Relaxed crystal structures

CsNi6In4Sb4 (P6/mmm), relaxed in r2SCAN+rVV10:
{"group": "P6/mmm", "cell": {"a": 5.284, "c": 13.565}, "sites": [["Cs", "1a", 0, 0, 0], ["Sb", "4h", "1/3", "2/3", 0.1897], ["Ni", "6i", 0.5, 0, 0.3404], ["In", "2e", 0, 0, 0.3537], ["In", "2d", "1/3", "2/3", 0.5]]}

K2Ni9In7Sb4 (R-3m), relaxed in r2SCAN+rVV10:
{"group": "R-3m", "cell": {"a": 5.302, "c": 54.048}, "sites": [["K", "6c", 0, 0, 0.1485], ["Ni", "9e", 0.5, 0, 0], ["Ni", "18h", 0.4998, 0.5002, 0.0796], ["In", "3a", 0, 0, 0], ["In", "6c", 0, 0, 0.0746], ["In", "6c", 0, 0, 0.3728], ["In", "6c", 0, 0, 0.2938], ["Sb", "6c", 0, 0, 0.4505], ["Sb", "6c", 0, 0, 0.2164]]}

Cs2Ni9In7Sb4 (R-3m), relaxed in r2SCAN+rVV10:
{"group": "R-3m", "cell": {"a": 5.312, "c": 57.011}, "sites": [["Cs", "6c", 0, 0, 0.1472], ["Ni", "9e", 0.5, 0, 0], ["Ni", "18h", 0.5, 0.5, 0.0753], ["In", "3a", 0, 0, 0], ["In", "6c", 0, 0, 0.071], ["In", "6c", 0, 0, 0.3707], ["In", "6c", 0, 0, 0.296], ["Sb", "6c", 0, 0, 0.444], ["Sb", "6c", 0, 0, 0.2227]]}

Cs2Ni9In7Sb4 (R-3m), no spin, relaxed in r2SCAN+rVV10:
{"group": "R-3m", "cell": {"a": 5.271, "c": 68.152}, "sites": [["Cs", "6c", 0, 0, 0.1288], ["Ni", "9e", 0.5, 0, 0], ["Ni", "18h", 0.5, 0.5, 0.0632], ["In", "3a", 0, 0, 0], ["In", "6c", 0, 0, 0.06], ["In", "6c", 0, 0, 0.3648], ["In", "6c", 0, 0, 0.3019], ["Sb", "6c", 0, 0, 0.4264], ["Sb", "6c", 0, 0, 0.2402]]}

RbNi6In3Sb2 (P-3m1), relaxed in r2SCAN+rVV10:
{"group": "P-3m1", "cell": {"a": 5.305, "c": 18.386}, "sites": [["Rb", "2d", "1/3", "2/3", 0.4457], ["Ni", "6i", 0.5088, 0.4912, 0.1152], ["Ni", "6i", 0.8301, 0.1699, 0.2315], ["In", "2d", "1/3", "2/3", 0.0036], ["In", "2c", 0, 0, 0.1113], ["In", "2d", "1/3", "2/3", 0.2265], ["Sb", "2c", 0, 0, 0.3401], ["Sb", "2d", "1/3", "2/3", 0.6575]]}

RbNi6In3Sb2 (P-3m1), relaxed in PBEsol:
{"group": "P-3m1", "cell": {"a": 5.294, "c": 18.537}, "sites": [["Rb", "2d", "1/3", "2/3", 0.4413], ["Ni", "6i", 0.5076, 0.4924, 0.1144], ["Ni", "6i", 0.8301, 0.1699, 0.2286], ["In", "2d", "1/3", "2/3", 0.0031], ["In", "2c", 0, 0, 0.1088], ["In", "2d", "1/3", "2/3", 0.2261], ["Sb", "2c", 0, 0, 0.3366], ["Sb", "2d", "1/3", "2/3", 0.6608]]}

Ni3In (P63/mmc), no spin, relaxed in r2SCAN+rVV10:
{"group": "P6_3/mmc", "cell": {"a": 5.262, "c": 4.162}, "sites": [["Ni", "6h", 0.8435, 0.687, 0.25], ["In", "2c", "1/3", "2/3", 0.25]]}

CsRbNi15In13Sb4 (R3m), relaxed in r2SCAN+rVV10:
{"group": "R3m", "cell": {"a": 5.262, "c": 82.207}, "sites": [["Cs", "3a", 0, 0, 0.1551], ["Rb", "3a", 0, 0, 0.8474], ["Ni", "9b", 0.5, 0.5, 0], ["Ni", "9b", 0.5001, 0.4999, 0.0522], ["Ni", "9b", 0.5, 0.5, 0.9478], ["Ni", "9b", 0.5, 0.5, 0.1047], ["Ni", "9b", 0.5003, 0.4997, 0.8953], ["In", "3a", 0, 0, 0], ["In", "3a", 0, 0, 0.0519], ["In", "3a", 0, 0, 0.9481], ["In", "3a", 0, 0, 0.1015], ["In", "3a", 0, 0, 0.8986], ["In", "3a", 0, 0, 0.3594], ["In", "3a", 0, 0, 0.3073], ["In", "3a", 0, 0, 0.6927], ["In", "3a", 0, 0, 0.6406], ["In", "3a", 0, 0, 0.4115], ["In", "3a", 0, 0, 0.2551], ["In", "3a", 0, 0, 0.7449], ["In", "3a", 0, 0, 0.5885], ["Sb", "3a", 0, 0, 0.4627], ["Sb", "3a", 0, 0, 0.2041], ["Sb", "3a", 0, 0, 0.796], ["Sb", "3a", 0, 0, 0.5372]]}

Cs2Co6Ni9In13Sb4 (R-3m), relaxed in r2SCAN+rVV10:
{"group": "R-3m", "cell": {"a": 5.274, "c": 83.113}, "sites": [["Cs", "6c", 0, 0, 0.153], ["Ni", "9e", 0.5, 0, 0], ["Ni", "18h", 0.5, 0.5, 0.0514], ["Co", "18h", 0.5, 0.5, 0.1037], ["In", "3a", 0, 0, 0], ["In", "6c", 0, 0, 0.0512], ["In", "6c", 0, 0, 0.1005], ["In", "6c", 0, 0, 0.3591], ["In", "6c", 0, 0, 0.3076], ["In", "6c", 0, 0, 0.4106], ["In", "6c", 0, 0, 0.2561], ["Sb", "6c", 0, 0, 0.4614], ["Sb", "6c", 0, 0, 0.2053]]}

CsNi6Ir3In8Sb2 (R-3m), relaxed in r2SCAN+rVV10:
{"group": "R-3m", "cell": {"a": 5.43, "c": 95.418}, "sites": [["Cs", "6c", 0, 0, 0.1552], ["Ni", "18h", 0.4997, 0.5003, 0.0221], ["Ni", "18h", 0.5002, 0.4998, 0.0661], ["Ir", "18h", 0.4999, 0.5001, 0.1119], ["In", "6c", 0, 0, 0.022], ["In", "6c", 0, 0, 0.0659], ["In", "6c", 0, 0, 0.109], ["In", "6c", 0, 0, 0.3333], ["In", "6c", 0, 0, 0.3775], ["In", "6c", 0, 0, 0.2893], ["In", "6c", 0, 0, 0.4215], ["In", "6c", 0, 0, 0.2452], ["Sb", "6c", 0, 0, 0.4676], ["Sb", "6c", 0, 0, 0.1991]]}

Cs2Ni15Ir3In16Sb4 (R3m), relaxed in r2SCAN+rVV10:
{"group": "R3m", "cell": {"a": 5.344, "c": 95.711}, "sites": [["Cs", "3a", 0, 0, 0.1566], ["Cs", "3a", 0, 0, 0.8464], ["Ir", "9b", 0.5, 0.5, 0.0237], ["Ni", "9b", 0.5, 0.5, 0.0696], ["Ni", "9b", 0.4999, 0.5001, 0.1144], ["Ni", "9b", 0.5, 0.5, 0.9779], ["Ni", "9b", 0.5001, 0.4999, 0.9334], ["Ni", "9b", 0.5001, 0.4999, 0.8887], ["In", "3a", 0, 0, 0.0236], ["In", "3a", 0, 0, 0.0695], ["In", "3a", 0, 0, 0.1118], ["In", "3a", 0, 0, 0.9779], ["In", "3a", 0, 0, 0.9337], ["In", "3a", 0, 0, 0.8913], ["In", "3a", 0, 0, 0.3332], ["In", "3a", 0, 0, 0.6665], ["In", "3a", 0, 0, 0.3809], ["In", "3a", 0, 0, 0.7143], ["In", "3a", 0, 0, 0.4252], ["In", "3a", 0, 0, 0.7585], ["In", "3a", 0, 0, 0.289], ["In", "3a", 0, 0, 0.6223], ["In", "3a", 0, 0, 0.2446], ["In", "3a", 0, 0, 0.5779], ["Sb", "3a", 0, 0, 0.4687], ["Sb", "3a", 0, 0, 0.802], ["Sb", "3a", 0, 0, 0.2011], ["Sb", "3a", 0, 0, 0.5344]]}

CsRbNi18In16Sb4 (R3m), relaxed in r2SCAN+rVV10:
{"group": "R3m", "cell": {"a": 5.25, "c": 95.194}, "sites": [["Cs", "3a", 0, 0, 0.1566], ["Rb", "3a", 0, 0, 0.8455], ["Ni", "9b", 0.5001, 0.4999, 0.0225], ["Ni", "9b", 0.4999, 0.5001, 0.0676], ["Ni", "9b", 0.5, 0.5, 0.113], ["Ni", "9b", 0.4999, 0.5001, 0.9775], ["Ni", "9b", 0.5001, 0.4999, 0.9323], ["Ni", "9b", 0.5003, 0.4997, 0.8869], ["In", "3a", 0, 0, 0.0225], ["In", "3a", 0, 0, 0.0673], ["In", "3a", 0, 0, 0.1102], ["In", "3a", 0, 0, 0.9775], ["In", "3a", 0, 0, 0.9326], ["In", "3a", 0, 0, 0.8898], ["In", "3a", 0, 0, 0.3333], ["In", "3a", 0, 0, 0.6666], ["In", "3a", 0, 0, 0.3783], ["In", "3a", 0, 0, 0.7117], ["In", "3a", 0, 0, 0.4234], ["In", "3a", 0, 0, 0.7568], ["In", "3a", 0, 0, 0.2883], ["In", "3a", 0, 0, 0.6216], ["In", "3a", 0, 0, 0.2432], ["In", "3a", 0, 0, 0.5765], ["Sb", "3a", 0, 0, 0.4677], ["Sb", "3a", 0, 0, 0.801], ["Sb", "3a", 0, 0, 0.199], ["Sb", "3a", 0, 0, 0.5321]]}

CsRbNi18In16Sb4 (R3m), relaxed in r2SCAN+rVV10:
{"group": "R3m", "cell": {"a": 5.187, "c": 102.259}, "sites": [["Cs", "3a", 0, 0, 0.2335], ["Rb", "3a", 0, 0, 0.0557], ["Ni", "9b", 0.4991, 0.5009, 0.0107], ["Ni", "9b", 0.5025, 0.4975, 0.1012], ["Ni", "9b", 0.4999, 0.5001, 0.1435], ["Ni", "9b", 0.4978, 0.5022, 0.1858], ["Ni", "9b", 0.5046, 0.4954, 0.2813], ["Ni", "9b", 0.4935, 0.5065, 0.3237], ["In", "3a", 0, 0, 0.0113], ["In", "3a", 0, 0, 0.102], ["In", "3a", 0, 0, 0.1435], ["In", "3a", 0, 0, 0.1851], ["In", "3a", 0, 0, 0.2819], ["In", "3a", 0, 0, 0.3221], ["In", "3a", 0, 0, 0.6982], ["In", "3a", 0, 0, 0.4137], ["In", "3a", 0, 0, 0.8734], ["In", "3a", 0, 0, 0.594], ["In", "3a", 0, 0, 0.4555], ["In", "3a", 0, 0, 0.7892], ["In", "3a", 0, 0, 0.4979], ["In", "3a", 0, 0, 0.8315], ["In", "3a", 0, 0, 0.6354], ["In", "3a", 0, 0, 0.9698], ["Sb", "3a", 0, 0, 0.3651], ["Sb", "3a", 0, 0, 0.7466], ["Sb", "3a", 0, 0, 0.5403], ["Sb", "3a", 0, 0, 0.9262]]}

CsRbNi18In16Sb4 (R3m), relaxed in r2SCAN+rVV10:
{"group": "R3m", "cell": {"a": 5.239, "c": 96.425}, "sites": [["Cs", "3a", 0, 0, 0.1565], ["Rb", "3a", 0, 0, 0.846], ["Ni", "9b", 0.4985, 0.5015, 0.0224], ["Ni", "9b", 0.4998, 0.5002, 0.0662], ["Ni", "9b", 0.502, 0.498, 0.1097], ["Ni", "9b", 0.5016, 0.4984, 0.9777], ["Ni", "9b", 0.5001, 0.4999, 0.9338], ["Ni", "9b", 0.4987, 0.5013, 0.8903], ["In", "3a", 0, 0, 0.0213], ["In", "3a", 0, 0, 0.0662], ["In", "3a", 0, 0, 0.1116], ["In", "3a", 0, 0, 0.9788], ["In", "3a", 0, 0, 0.9339], ["In", "3a", 0, 0, 0.8887], ["In", "3a", 0, 0, 0.3332], ["In", "3a", 0, 0, 0.6669], ["Sb", "3a", 0, 0, 0.3776], ["In", "3a", 0, 0, 0.7109], ["In", "3a", 0, 0, 0.4216], ["Sb", "3a", 0, 0, 0.7547], ["In", "3a", 0, 0, 0.2892], ["Sb", "3a", 0, 0, 0.6224], ["Sb", "3a", 0, 0, 0.2453], ["In", "3a", 0, 0, 0.5785], ["In", "3a", 0, 0, 0.4655], ["In", "3a", 0, 0, 0.7994], ["In", "3a", 0, 0, 0.2008], ["In", "3a", 0, 0, 0.5343]]}
